Relaxed point defects in Na2NbTaTe4 (Pmmn)

Each is one defect in a periodic cell, named by the atoms that it adds and removes. Nearby atoms may have rearranged, and its site needn't be the most stable one. Unless it was free, the lattice is the bulk crystal's, which may come from another functional.

Nb in place of one Te atom (Na16Nb9Ta8Te31, charge -3), relaxed in r2SCAN+rVV10:
64
Lattice="-7.5803 0 6.5664 7.5803 0 6.5664 0 16.0325 0" pbc="T T T"
Ta 0.948 12.05 1.64
Nb 0.949 4.051 1.661
Na 0.947 8.083 1.67
Na 0.951 15.996 1.738
Te -0.965 10.269 2.769
Te 2.858 10.267 2.769
Te -0.944 13.797 2.846
Te 2.838 13.796 2.846
Te -2.829 2.264 3.865
Te 0.95 2.276 3.85
Te -2.833 5.783 3.868
Te 0.948 5.813 3.867
Na -4.8 8.047 4.861
Na -4.771 16.011 4.877
Ta -4.741 4.024 4.953
Ta -0.93 4.027 4.977
Ta 2.828 4.029 4.976
Na -0.964 8.103 4.962
Na 2.851 8.106 4.965
Nb -4.759 12.036 4.984
Na -0.879 15.986 5.011
Na 2.778 15.99 5.009
Nb -1.278 11.943 5.057
Nb 3.171 11.941 5.057
Nb 0.948 13.195 5.171
Te 0.945 10.344 5.902
Te -3.008 10.092 6.103
Te 4.9 10.092 6.108
Te -6.631 10.266 6.052
Te -6.634 13.825 6.057
Te -2.927 13.89 6.085
Te 4.82 13.89 6.086
Te -0.947 2.243 7.139
Te 2.845 2.243 7.137
Te -4.745 2.259 7.128
Te 6.645 2.257 7.128
Te -4.743 5.813 7.115
Te -0.944 5.817 7.132
Te 2.841 5.818 7.133
Te 6.64 5.812 7.118
Na 0.949 15.654 7.717
Ta 0.948 12.146 7.98
Na 0.945 8.144 8.138
Ta -2.891 12.007 8.148
Ta 4.784 12.009 8.15
Nb -2.845 4.043 8.224
Nb 0.949 4.023 8.201
Nb 4.743 4.04 8.223
Na -2.847 8.044 8.294
Na 4.744 8.043 8.3
Na -2.857 16.029 8.261
Na 4.752 16.03 8.262
Te -0.953 13.782 9.246
Te 2.846 13.785 9.248
Te -0.904 10.338 9.252
Te 2.798 10.338 9.251
Te -2.853 2.265 10.431
Te 0.948 2.255 10.394
Te -2.849 5.787 10.435
Te 0.948 5.784 10.397
Na -0.88 8.051 11.439
Na -0.914 16.01 11.436
Ta -0.942 4.025 11.52
Nb -0.928 12.035 11.552

Nb in place of one Te atom (Na16Nb9Ta8Te31, charge -2, atomic moments summing to 0.6 μB), relaxed in r2SCAN+rVV10:
64
Lattice="-7.5803 0 6.5664 7.5803 0 6.5664 0 16.0325 0" pbc="T T T"
Nb 0.949 4.025 1.659
Na 0.948 8.086 1.671
Ta 0.947 12.047 1.658
Na 0.942 15.999 1.712
Te -0.969 10.274 2.779
Te 2.865 10.274 2.775
Te -0.944 13.801 2.845
Te 2.837 13.802 2.843
Te -2.84 2.268 3.865
Te 0.947 2.266 3.857
Te -2.84 5.777 3.865
Te 0.946 5.799 3.86
Na -4.802 8.045 4.865
Na -4.781 16.02 4.869
Ta -4.75 4.02 4.958
Ta -0.938 4.023 4.974
Ta 2.834 4.024 4.971
Na -0.963 8.093 4.965
Na 2.861 8.09 4.952
Nb -4.748 12.041 4.972
Na -0.927 15.998 4.998
Na 2.816 15.996 4.994
Nb -1.285 11.96 5.069
Nb 3.18 11.959 5.065
Nb 0.947 13.171 5.165
Te 0.95 10.351 5.907
Te -3.007 10.098 6.104
Te 4.9 10.098 6.105
Te -6.631 10.283 6.052
Te -6.633 13.811 6.057
Te -2.943 13.907 6.096
Te 4.837 13.906 6.092
Te -4.747 2.245 7.121
Te -0.938 2.241 7.138
Te 2.836 2.242 7.135
Te 6.642 2.245 7.124
Te -4.746 5.8 7.122
Te -0.947 5.806 7.133
Te 2.846 5.808 7.129
Te 6.642 5.798 7.127
Na 0.951 15.668 7.745
Ta 0.947 12.165 7.981
Na 0.95 8.124 8.144
Ta -2.885 12.015 8.144
Ta 4.782 12.016 8.143
Nb -2.845 4.022 8.218
Nb 0.95 4.025 8.21
Nb 4.739 4.023 8.219
Na -2.861 0.016 8.276
Na 4.75 0.01 8.271
Na -2.847 8.037 8.291
Na 4.744 8.038 8.296
Te -0.901 10.345 9.243
Te 2.798 10.347 9.241
Te -0.961 13.794 9.248
Te 2.856 13.793 9.248
Te -2.845 2.27 10.434
Te 0.949 2.252 10.392
Te -2.84 5.777 10.43
Te 0.948 5.786 10.403
Na -0.88 8.045 11.447
Na -0.904 16.02 11.436
Ta -0.933 4.02 11.526
Nb -0.937 12.039 11.539

Nb in place of one Te atom (Na16Nb9Ta8Te31, charge -4, atomic moments summing to 0.6 μB), relaxed in r2SCAN+rVV10:
64
Lattice="-7.5803 0 6.5664 7.5803 0 6.5664 0 16.0325 0" pbc="T T T"
Ta 0.948 12.057 1.635
Nb 0.95 4.034 1.681
Na 0.951 8.092 1.677
Na 0.949 15.984 1.734
Te -0.961 10.277 2.772
Te 2.858 10.276 2.772
Te -0.94 13.801 2.843
Te 2.835 13.8 2.843
Te -2.826 2.256 3.869
Te 0.948 2.26 3.868
Te -2.831 5.778 3.868
Te 0.946 5.811 3.875
Na -4.797 8.048 4.857
Na -4.776 16.013 4.873
Ta -4.734 4.018 4.955
Ta -0.927 4.022 4.988
Ta 2.822 4.023 4.986
Na -0.95 8.102 4.965
Na 2.835 8.102 4.969
Nb -4.738 12.04 5
Na -0.882 15.981 5.011
Na 2.778 15.978 5.009
Nb -1.274 11.952 5.068
Nb 3.166 11.952 5.068
Nb 0.946 13.235 5.151
Te 0.945 10.347 5.885
Te -6.631 10.272 6.044
Te -6.634 13.826 6.043
Te -3.003 10.081 6.104
Te 4.894 10.082 6.105
Te -2.924 13.905 6.089
Te 4.818 13.904 6.089
Te -4.749 2.246 7.132
Te -0.946 2.226 7.145
Te 2.841 2.225 7.141
Te 6.649 2.244 7.131
Te -4.744 5.807 7.123
Te -0.944 5.825 7.134
Te 2.843 5.824 7.134
Te 6.644 5.806 7.125
Na 0.946 15.648 7.724
Ta 0.948 12.196 7.908
Na 0.951 8.147 8.115
Ta -2.896 12.012 8.138
Ta 4.791 12.013 8.139
Nb -2.848 4.031 8.227
Nb 0.949 4.018 8.184
Nb 4.745 4.028 8.225
Na -2.839 8.049 8.306
Na 4.743 8.048 8.304
Na -2.855 16.025 8.271
Na 4.748 16.026 8.269
Te -0.891 10.353 9.241
Te 2.788 10.352 9.24
Te -0.95 13.781 9.255
Te 2.844 13.783 9.255
Te -2.86 2.256 10.436
Te 0.948 2.256 10.388
Te -2.853 5.781 10.438
Te 0.948 5.775 10.396
Na -0.886 8.052 11.431
Na -0.911 16.012 11.434
Ta -0.95 4.017 11.521
Nb -0.948 12.038 11.568

Te in place of one Na atom (Na15Nb8Ta8Te33, charge -1), loosely relaxed in r2SCAN+rVV10:
64
Lattice="-7.5803 0 6.5664 7.5803 0 6.5664 0 16.0325 0" pbc="T T T"
Nb 0.929 4.173 1.535
Na 0.932 8.007 1.607
Ta 0.868 11.871 1.557
Te -1 10.157 2.718
Te 2.844 10.165 2.685
Te 2.819 13.467 2.656
Te -1.001 13.649 2.666
Te 1.635 0.006 2.849
Te -2.856 2.299 3.809
Te 0.898 2.578 3.779
Te -2.865 5.869 3.777
Te 0.924 5.869 3.83
Na -0.817 16.005 4.804
Ta -4.729 4.1 4.874
Ta -1.042 4.123 4.942
Ta 2.872 4.105 4.935
Na -4.757 8.016 4.862
Na -0.955 8.012 4.915
Na 2.832 8.026 4.903
Nb 2.833 11.917 4.938
Nb -4.757 11.974 4.901
Nb -0.959 11.956 4.899
Na -4.787 16.026 5.003
Na 3.079 16.007 5.277
Te -6.636 10.158 5.951
Te -2.858 10.18 5.957
Te 0.923 10.19 6.025
Te 4.752 10.173 5.988
Te -6.646 13.728 6.033
Te 0.955 13.729 6.011
Te 4.758 13.696 6.01
Te -2.843 13.758 5.988
Te -4.772 2.372 7.02
Te -4.713 5.883 7.042
Te -0.986 2.268 7.062
Te 2.834 2.303 7.1
Te 6.652 2.317 7.098
Te -0.967 5.848 7.109
Te 2.812 5.835 7.105
Te 6.579 5.89 7.055
Ta -2.794 11.919 8.108
Na -3.028 0.045 8.23
Na 0.907 0.01 8.198
Nb 0.911 4.05 8.171
Nb -2.857 4.07 8.173
Nb 4.731 4.08 8.176
Na -2.844 8.03 8.172
Na 0.936 8.003 8.194
Na 4.684 8.035 8.169
Ta 4.699 11.923 8.167
Ta 0.912 11.986 8.179
Na 4.909 0.004 8.252
Te -0.943 10.195 9.266
Te 2.793 10.217 9.273
Te 2.834 13.748 9.266
Te -0.985 13.755 9.276
Te -2.844 2.307 10.4
Te 0.93 2.311 10.388
Te -2.85 5.839 10.363
Te 0.919 5.814 10.363
Na -0.958 8.015 11.432
Ta -0.978 4.077 11.494
Nb -0.929 11.955 11.455
Na -0.88 0.001 11.565

Te in place of one Na atom (Na15Nb8Ta8Te33, charge -3), relaxed in r2SCAN+rVV10:
64
Lattice="-7.5803 0 6.5664 7.5803 0 6.5664 0 16.0325 0" pbc="T T T"
Te 0.945 0.006 1.023
Ta 0.947 11.851 1.616
Nb 0.949 4.189 1.667
Na 0.95 8.019 1.656
Te -0.977 10.15 2.746
Te 2.87 10.152 2.749
Te -0.925 13.623 2.744
Te 2.818 13.626 2.74
Te -2.846 2.326 3.849
Te 0.952 2.373 3.834
Te -2.825 5.869 3.873
Te 0.951 5.885 3.892
Na -0.893 16.024 4.786
Na 2.79 16.019 4.789
Na -4.732 8.02 4.907
Nb -4.706 11.869 4.883
Nb 2.852 11.92 4.95
Ta -4.727 4.125 4.953
Ta -0.934 4.096 4.975
Ta 2.835 4.095 4.975
Na -0.941 8.035 4.952
Na 2.831 8.038 4.956
Nb -0.962 11.917 4.951
Na -4.852 0.008 5.09
Te -6.632 13.493 5.943
Te -6.632 10.099 5.985
Te -2.839 10.147 6.045
Te 0.946 10.191 6.047
Te 4.732 10.151 6.039
Te -2.859 13.728 6.011
Te 0.944 13.734 6.014
Te 4.756 13.726 6.011
Te -0.973 2.277 7.119
Te 2.877 2.275 7.117
Te -4.687 2.475 7.147
Te 6.585 2.474 7.146
Te -4.708 5.922 7.115
Te -0.906 5.867 7.126
Te 2.806 5.867 7.122
Te 6.609 5.923 7.112
Na 0.952 0.018 8.227
Nb 0.952 4.056 8.196
Nb -2.792 4.159 8.233
Nb 4.692 4.16 8.231
Na -2.829 7.998 8.232
Na 0.949 8.019 8.209
Na 4.725 7.999 8.214
Ta -2.841 11.94 8.192
Ta 4.735 11.939 8.191
Ta 0.948 11.978 8.203
Na -3.136 16.025 8.17
Na 5.034 16.019 8.171
Te -0.941 10.177 9.248
Te 2.836 10.175 9.25
Te -0.971 13.745 9.302
Te 2.865 13.743 9.304
Te -2.835 2.325 10.417
Te 0.949 2.33 10.437
Te 0.949 5.843 10.389
Te -2.856 5.869 10.445
Nb -0.975 11.87 11.447
Ta -0.955 4.124 11.52
Na -0.952 8.025 11.471
Na -0.835 0.005 11.654

Te in place of one Na atom (Na15Nb8Ta8Te33, charge -2, atomic moments summing to 0.8 μB), loosely relaxed in r2SCAN+rVV10:
64
Lattice="-7.5803 0 6.5664 7.5803 0 6.5664 0 16.0325 0" pbc="T T T"
Nb 0.952 4.15 1.663
Na 0.948 8.014 1.674
Ta 0.946 11.847 1.704
Te -0.991 10.154 2.781
Te 2.885 10.158 2.779
Te -0.924 13.66 2.77
Te 2.818 13.662 2.767
Te -2.834 2.328 3.841
Te 0.95 2.322 3.817
Te -2.821 5.859 3.889
Te 0.95 5.855 3.88
Na -0.9 0 4.845
Na 2.8 -0.001 4.845
Na -4.705 0.045 4.874
Ta -4.728 4.108 4.949
Na -4.731 8.025 4.925
Nb -4.68 11.885 4.912
Ta -0.926 4.074 4.969
Ta 2.825 4.073 4.969
Na -0.93 8.024 4.973
Na 2.828 8.029 4.965
Nb -0.964 11.94 4.97
Nb 2.859 11.941 4.968
Te -6.632 10.119 6.029
Te -6.63 13.414 6.034
Te -2.856 13.741 6.032
Te 0.948 13.745 6.03
Te 4.75 13.74 6.033
Te -2.828 10.158 6.07
Te 0.949 10.211 6.065
Te 4.724 10.159 6.067
Te -0.97 2.28 7.129
Te 2.869 2.278 7.129
Te -4.664 2.458 7.148
Te -4.715 5.899 7.118
Te -0.905 5.858 7.12
Te 2.804 5.86 7.115
Te 6.616 5.898 7.12
Te -6.643 15.994 7.12
Te 6.563 2.462 7.15
Na 0.943 0.022 8.212
Na 5.045 -0.001 8.151
Nb 0.951 4.059 8.202
Nb -2.791 4.155 8.243
Nb 4.687 4.155 8.242
Na -2.82 7.986 8.244
Na 0.948 8.017 8.223
Na 4.715 7.985 8.231
Ta -2.843 11.957 8.21
Ta 0.947 11.997 8.219
Ta 4.739 11.956 8.21
Na -3.143 16.03 8.152
Te -0.937 10.197 9.274
Te 2.833 10.196 9.27
Te -0.971 13.752 9.323
Te 2.865 13.751 9.32
Te -2.846 2.329 10.408
Te 0.949 2.329 10.416
Te 0.952 5.84 10.398
Te -2.86 5.858 10.458
Na -0.989 0.046 11.44
Ta -0.951 4.109 11.516
Na -0.948 8.021 11.491
Nb -1.002 11.887 11.481

Te in place of one Ta atom (Na16Nb8Ta7Te33, charge +1), relaxed in r2SCAN+rVV10:
64
Lattice="-7.5803 0 6.5664 7.5803 0 6.5664 0 16.0325 0" pbc="T T T"
Te 0.088 12.024 1.144
Nb 0.966 4.008 1.653
Na 0.986 8.099 1.664
Na 0.98 15.949 1.665
Te 2.908 10.289 2.785
Te 2.908 13.759 2.785
Te -1.151 10.168 2.961
Te -1.152 13.88 2.961
Te 0.97 2.238 3.841
Te -2.808 2.27 3.839
Te -2.808 5.745 3.839
Te 0.969 5.778 3.841
Nb -4.655 12.024 4.757
Na 2.884 0.004 4.899
Na -4.66 0.123 4.876
Ta 2.846 4.008 4.947
Na -4.66 7.892 4.876
Na 2.884 8.012 4.9
Na -0.92 0.094 5.022
Ta -4.719 4.007 4.96
Ta -0.907 4.008 4.954
Na -0.925 7.921 5.023
Nb 2.948 12.024 4.99
Nb -1.057 12.024 5.076
Te -6.532 10.141 5.746
Te -6.533 13.908 5.745
Te 0.969 10.265 6
Te 0.968 13.782 6
Te -2.918 10.228 6.086
Te 4.804 10.23 6.064
Te -2.918 13.821 6.086
Te 4.804 13.818 6.064
Te -4.732 2.231 7.124
Te -0.947 2.247 7.131
Te 2.851 2.24 7.107
Te 6.67 2.228 7.121
Te -4.731 5.784 7.123
Te -0.947 5.768 7.131
Te 2.851 5.776 7.107
Te 6.67 5.788 7.121
Na 0.936 0.074 8.198
Na 4.742 0.096 8.189
Nb -2.846 4.008 8.216
Nb 0.961 4.008 8.211
Nb 4.764 4.008 8.19
Na 0.936 7.941 8.198
Na 4.743 7.92 8.19
Ta -2.782 12.024 8.202
Ta 0.947 12.024 8.167
Na -2.877 0.04 8.283
Na -2.878 7.976 8.284
Ta 4.657 12.024 8.262
Te 2.796 10.198 9.212
Te 2.797 13.851 9.212
Te -0.923 10.244 9.255
Te -0.923 13.804 9.255
Te -2.825 2.265 10.423
Te 0.969 2.257 10.409
Te -2.825 5.751 10.422
Te 0.97 5.758 10.409
Nb -0.911 12.024 11.417
Na -0.949 0.066 11.461
Ta -0.916 4.008 11.53
Na -0.948 7.95 11.462

Te in place of one Ta atom (Na16Nb8Ta7Te33, charge -1), relaxed in r2SCAN+rVV10:
64
Lattice="-7.5803 0 6.5664 7.5803 0 6.5664 0 16.0325 0" pbc="T T T"
Te 0.002 12.024 1.154
Na 0.976 8.171 1.649
Na 0.985 15.877 1.649
Nb 0.968 4.008 1.652
Te 2.907 10.281 2.772
Te 2.907 13.767 2.774
Te -1.148 10.066 2.967
Te -1.146 13.979 2.965
Te 0.972 2.232 3.84
Te -2.811 2.274 3.836
Te -2.811 5.742 3.836
Te 0.972 5.784 3.841
Nb -4.662 12.024 4.729
Na -4.631 0.078 4.853
Ta 2.848 4.008 4.943
Na -4.63 7.939 4.853
Na 2.893 8.087 4.897
Na 2.891 15.963 4.898
Na -0.943 0.071 5.048
Ta -4.724 4.008 4.959
Ta -0.907 4.008 4.954
Nb 2.889 12.023 5.013
Na -0.941 7.944 5.05
Nb -1.029 12.024 5.06
Te -6.501 10.127 5.748
Te -6.5 13.921 5.748
Te 0.945 10.26 6.022
Te 0.946 13.787 6.021
Te -2.905 10.228 6.055
Te 4.795 10.266 6.068
Te -2.904 13.82 6.055
Te 4.795 13.78 6.069
Te -4.731 2.227 7.123
Te -0.948 2.247 7.138
Te 2.849 2.234 7.101
Te 6.669 2.225 7.118
Te -4.731 5.79 7.122
Te -0.947 5.768 7.139
Te 2.848 5.782 7.101
Te 6.67 5.791 7.117
Na 0.93 0.024 8.207
Na 4.734 0.056 8.181
Nb -2.851 4.009 8.221
Nb 0.965 4.008 8.214
Nb 4.76 4.009 8.185
Na 0.931 7.992 8.207
Na 4.734 7.959 8.181
Ta -2.77 12.024 8.173
Ta 0.955 12.024 8.188
Na -2.88 8.036 8.279
Ta 4.681 12.023 8.315
Na -2.88 16.012 8.28
Te 2.811 10.189 9.207
Te 2.812 13.859 9.207
Te -0.924 10.248 9.266
Te -0.924 13.801 9.266
Te -2.825 2.255 10.422
Te 0.966 2.251 10.411
Te -2.825 5.761 10.424
Te 0.967 5.764 10.41
Nb -0.859 12.024 11.43
Ta -0.92 4.008 11.527
Na -0.952 8.018 11.468
Na -0.953 16.03 11.469

Te in place of one Ta atom (Na16Nb8Ta7Te33, charge -3), relaxed in r2SCAN+rVV10:
64
Lattice="-7.5803 0 6.5664 7.5803 0 6.5664 0 16.0325 0" pbc="T T T"
Te -0.132 12.025 1.02
Na 0.947 8.232 1.646
Na 0.948 15.818 1.648
Nb 0.973 4.008 1.658
Te 2.865 10.268 2.767
Te 2.863 13.777 2.767
Te -1.137 10.041 2.995
Te -1.139 14.011 2.999
Te 0.974 2.226 3.842
Te -2.804 2.27 3.838
Te -2.803 5.745 3.838
Te 0.973 5.789 3.842
Nb -4.673 12.024 4.743
Na -4.586 0.029 4.829
Na -4.585 7.985 4.829
Ta -4.72 4.008 4.949
Ta 2.848 4.008 4.938
Na 2.892 8.133 4.906
Na 2.892 15.914 4.905
Ta -0.899 4.007 4.951
Nb 2.892 12.024 4.986
Na -0.947 0.024 5.097
Na -0.944 7.993 5.093
Nb -1.024 12.024 5.055
Te -6.498 10.044 5.737
Te -6.5 14 5.74
Te 0.955 10.264 6.032
Te 0.955 13.785 6.031
Te -2.892 10.265 6.097
Te 4.803 10.277 6.06
Te -2.892 13.782 6.098
Te 4.804 13.771 6.058
Te -4.73 2.224 7.114
Te -0.944 2.249 7.142
Te 2.86 2.232 7.1
Te 6.674 2.226 7.114
Te -4.73 5.792 7.114
Te -0.943 5.767 7.141
Te 2.861 5.784 7.1
Te 6.674 5.79 7.114
Na 0.947 0 8.206
Na 4.742 0.009 8.173
Nb -2.854 4.008 8.228
Nb 0.975 4.008 8.218
Nb 4.769 4.008 8.191
Na 0.949 8.017 8.208
Na 4.743 8.007 8.174
Ta -2.774 12.024 8.246
Ta 0.925 12.025 8.216
Na -2.911 8.063 8.284
Ta 4.703 12.026 8.349
Na -2.914 15.984 8.286
Te -0.928 10.205 9.246
Te 2.815 10.199 9.21
Te -0.929 13.843 9.248
Te 2.814 13.851 9.212
Te 0.975 2.245 10.408
Te -2.824 2.253 10.427
Te -2.824 5.762 10.428
Te 0.975 5.77 10.408
Nb -0.805 12.022 11.341
Ta -0.911 4.007 11.518
Na -0.962 8.037 11.458
Na -0.963 16.012 11.459

Te in place of one Ta atom (Na16Nb8Ta7Te33, charge -2, atomic moments summing to 0.7 μB), relaxed in r2SCAN+rVV10:
64
Lattice="-7.5803 0 6.5664 7.5803 0 6.5664 0 16.0325 0" pbc="T T T"
Te -0.112 12.024 1.045
Na 0.955 8.198 1.647
Na 0.956 15.851 1.647
Nb 0.973 4.007 1.653
Te 2.87 10.279 2.772
Te 2.87 13.769 2.771
Te -1.143 10.042 2.99
Te -1.143 14.005 2.989
Te 0.97 2.23 3.843
Te -2.804 2.272 3.84
Te -2.804 5.744 3.84
Te 0.97 5.786 3.842
Nb -4.692 12.024 4.741
Na -4.604 0.054 4.836
Na -4.604 7.961 4.836
Ta 2.846 4.008 4.946
Na 2.897 8.111 4.904
Na 2.897 15.937 4.904
Ta -4.72 4.008 4.957
Ta -0.903 4.008 4.96
Nb 2.918 12.024 5.003
Na -0.944 0.042 5.078
Na -0.944 7.973 5.079
Nb -1.044 12.024 5.06
Te -6.503 10.058 5.734
Te -6.503 13.991 5.734
Te 0.956 10.262 6.019
Te 0.955 13.786 6.02
Te -2.911 10.253 6.087
Te 4.817 10.268 6.065
Te -2.911 13.795 6.087
Te 4.817 13.78 6.066
Te -4.73 2.221 7.118
Te -0.946 2.246 7.143
Te 2.856 2.233 7.106
Te 6.673 2.226 7.114
Te -4.73 5.794 7.119
Te -0.946 5.77 7.143
Te 2.856 5.783 7.106
Te 6.673 5.79 7.115
Na 0.942 0.008 8.202
Na 4.744 0.031 8.177
Nb -2.854 4.008 8.22
Nb 0.969 4.008 8.214
Nb 4.766 4.008 8.189
Na 0.941 8.008 8.202
Na 4.743 7.985 8.177
Ta -2.784 12.024 8.238
Ta 0.949 12.024 8.195
Na -2.896 8.057 8.289
Ta 4.7 12.023 8.346
Na -2.896 15.991 8.289
Te -0.919 10.225 9.249
Te 2.816 10.194 9.207
Te -0.919 13.823 9.248
Te 2.817 13.854 9.207
Te 0.974 2.25 10.407
Te -2.825 2.258 10.424
Te -2.824 5.758 10.424
Te 0.974 5.766 10.406
Nb -0.805 12.024 11.369
Ta -0.913 4.008 11.524
Na -0.961 8.027 11.455
Na -0.961 16.021 11.454

Te in place of one Nb atom (Na16Nb7Ta8Te33, charge +1), relaxed in r2SCAN+rVV10:
64
Lattice="-7.5803 0 6.5664 7.5803 0 6.5664 0 16.0325 0" pbc="T T T"
Na 0.91 0.078 1.62
Na 0.925 7.938 1.623
Ta 0.927 12.025 1.595
Te 1.836 4.009 2.164
Te -0.956 10.263 2.702
Te 2.805 10.261 2.71
Te -0.956 13.786 2.702
Te 2.803 13.79 2.71
Te -2.766 2.214 3.766
Te -2.765 5.803 3.767
Te 0.836 2.15 4.125
Te 0.836 5.867 4.126
Ta -4.61 4.008 4.774
Na -4.769 8.115 4.811
Na -4.77 15.937 4.813
Na 2.841 8.091 4.945
Nb -4.779 12.025 4.909
Nb -0.971 12.024 4.905
Nb 2.809 12.025 4.904
Na 2.84 15.958 4.946
Ta 2.815 4.009 5.027
Na -1.034 8.15 4.957
Na -1.034 15.899 4.956
Ta -1.054 4.008 5.114
Te -6.656 10.241 6.009
Te -2.883 10.275 6.015
Te 0.92 10.261 6.012
Te 4.721 10.267 5.993
Te -6.657 13.808 6.009
Te -2.883 13.775 6.014
Te 0.919 13.79 6.012
Te 4.722 13.782 5.993
Te -4.562 2.154 6.867
Te -4.56 5.863 6.867
Te 2.826 2.21 7.144
Te 6.589 2.27 7.056
Te 6.591 5.747 7.057
Te 2.824 5.807 7.144
Te -0.909 2.161 7.186
Te -0.909 5.854 7.186
Nb -2.765 4.008 8.12
Na 4.78 8.049 8.124
Na 4.778 16.001 8.123
Nb 0.946 4.008 8.199
Nb 4.676 4.009 8.198
Na -2.856 8.098 8.209
Na 0.955 8.083 8.213
Ta -2.872 12.026 8.193
Ta 0.929 12.025 8.174
Ta 4.738 12.024 8.163
Na -2.859 15.95 8.209
Na 0.957 15.971 8.217
Te -0.963 10.268 9.283
Te 2.839 10.277 9.264
Te -0.962 13.783 9.282
Te 2.84 13.774 9.264
Te -2.917 2.221 10.357
Te 0.921 2.28 10.418
Te 0.921 5.736 10.418
Te -2.917 5.795 10.357
Ta -1.079 4.009 11.454
Na -0.983 8.025 11.503
Nb -0.953 12.025 11.478
Na -0.985 16.025 11.504

Te in place of one Nb atom (Na16Nb7Ta8Te33, charge -1, atomic moments summing to 1.4 μB), loosely relaxed in r2SCAN+rVV10:
64
Lattice="-7.5803 0 6.5664 7.5803 0 6.5664 0 16.0325 0" pbc="T T T"
Ta 0.932 12.025 1.605
Na 0.888 0.13 1.691
Na 0.887 7.887 1.691
Te -0.942 10.257 2.721
Te 2.822 10.272 2.711
Te -0.942 13.793 2.722
Te 2.823 13.777 2.711
Te -2.794 2.338 3.775
Te -2.794 5.68 3.775
Te 0.912 2.267 3.988
Te 0.911 5.751 3.987
Na -4.764 8.141 4.674
Na -4.763 15.908 4.674
Na 2.785 8.018 4.892
Nb -4.749 12.025 4.93
Nb -0.952 12.025 4.916
Nb 2.827 12.026 4.916
Na 2.785 16.031 4.892
Na -0.99 0.052 4.975
Na -0.989 7.965 4.975
Ta -4.577 4.009 5.215
Ta -0.956 4.009 5.186
Ta 2.766 4.009 5.26
Te -6.641 10.231 6.026
Te 0.929 10.248 6.01
Te 4.729 10.245 5.992
Te -2.838 10.259 6.01
Te -6.64 13.819 6.026
Te -2.838 13.791 6.011
Te 0.929 13.802 6.011
Te 4.73 13.805 5.993
Te -4.447 1.687 6.892
Te -4.447 6.329 6.892
Te 6.505 2.203 7.079
Te 6.505 5.814 7.079
Te 2.764 2.038 7.184
Te 2.764 5.979 7.184
Te -0.927 2.185 7.25
Te -0.927 5.832 7.251
Te -5.843 4.008 7.769
Nb -2.995 4.008 7.9
Nb 4.503 4.009 8.01
Nb 1.046 4.009 8.141
Ta 4.777 12.025 8.147
Na 4.771 8.046 8.184
Ta -2.841 12.024 8.183
Ta 0.941 12.024 8.161
Na 4.771 16.004 8.186
Na 0.913 8.083 8.278
Na -2.734 8.161 8.341
Na -2.733 15.889 8.341
Na 0.911 15.968 8.279
Te 2.863 10.306 9.25
Te 2.862 13.744 9.25
Te -0.931 10.293 9.328
Te -0.931 13.756 9.327
Te -3.019 2.329 10.317
Te -3.019 5.688 10.317
Te 0.95 2.347 10.499
Te 0.949 5.67 10.498
Na -1.004 0.083 11.489
Ta -1.137 4.008 11.535
Na -1.004 7.933 11.489
Nb -0.94 12.025 11.527

Te in place of one Nb atom (Na16Nb7Ta8Te33, charge -3), relaxed in r2SCAN+rVV10:
64
Lattice="-7.5803 0 6.5664 7.5803 0 6.5664 0 16.0325 0" pbc="T T T"
Na 0.946 0.223 1.629
Na 0.946 7.794 1.629
Ta 0.945 12.025 1.633
Te -0.94 10.252 2.732
Te 2.831 10.253 2.73
Te -0.94 13.798 2.732
Te 2.832 13.798 2.73
Te -2.784 2.245 3.803
Te 0.951 2.286 3.838
Te 0.951 5.733 3.84
Te -2.783 5.771 3.801
Na -4.708 0.028 4.894
Na -0.878 0.092 4.927
Na 2.781 0.089 4.927
Na -0.881 7.925 4.929
Na 2.782 7.927 4.927
Na -4.708 7.99 4.893
Nb -0.931 12.025 4.923
Nb 2.827 12.025 4.922
Ta -4.552 4.009 4.987
Ta -0.962 4.009 5.032
Ta 2.862 4.009 5.033
Nb -4.737 12.025 4.967
Te -6.632 10.234 6.047
Te 0.948 10.247 6.035
Te -2.816 10.253 6.024
Te 4.712 10.253 6.025
Te -6.632 13.816 6.047
Te -2.816 13.797 6.024
Te 0.948 13.803 6.036
Te 4.713 13.797 6.025
Te -6.632 4.007 6.949
Te -4.417 2.014 7.071
Te 6.313 2.014 7.069
Te -0.879 2.193 7.143
Te 2.773 2.191 7.143
Te -0.879 5.823 7.144
Te 2.773 5.825 7.144
Te -4.417 6.005 7.07
Te 6.313 6.005 7.069
Nb -2.689 4.008 8.183
Nb 0.948 4.008 8.212
Nb 4.584 4.007 8.182
Ta -2.853 12.025 8.197
Ta 0.946 12.024 8.193
Ta 4.744 12.025 8.199
Na 0.94 0.03 8.27
Na 0.94 7.986 8.269
Na -2.723 8.076 8.258
Na 4.615 8.074 8.257
Na -2.722 15.974 8.258
Na 4.614 15.976 8.258
Te -0.941 10.286 9.323
Te 2.832 10.284 9.323
Te -0.941 13.763 9.322
Te 2.831 13.765 9.322
Te -2.897 2.245 10.37
Te -2.897 5.772 10.369
Te 0.95 2.273 10.469
Te 0.95 5.743 10.468
Na -0.971 0.028 11.455
Na -0.97 7.989 11.457
Nb -0.947 12.025 11.535
Ta -1.129 4.009 11.553
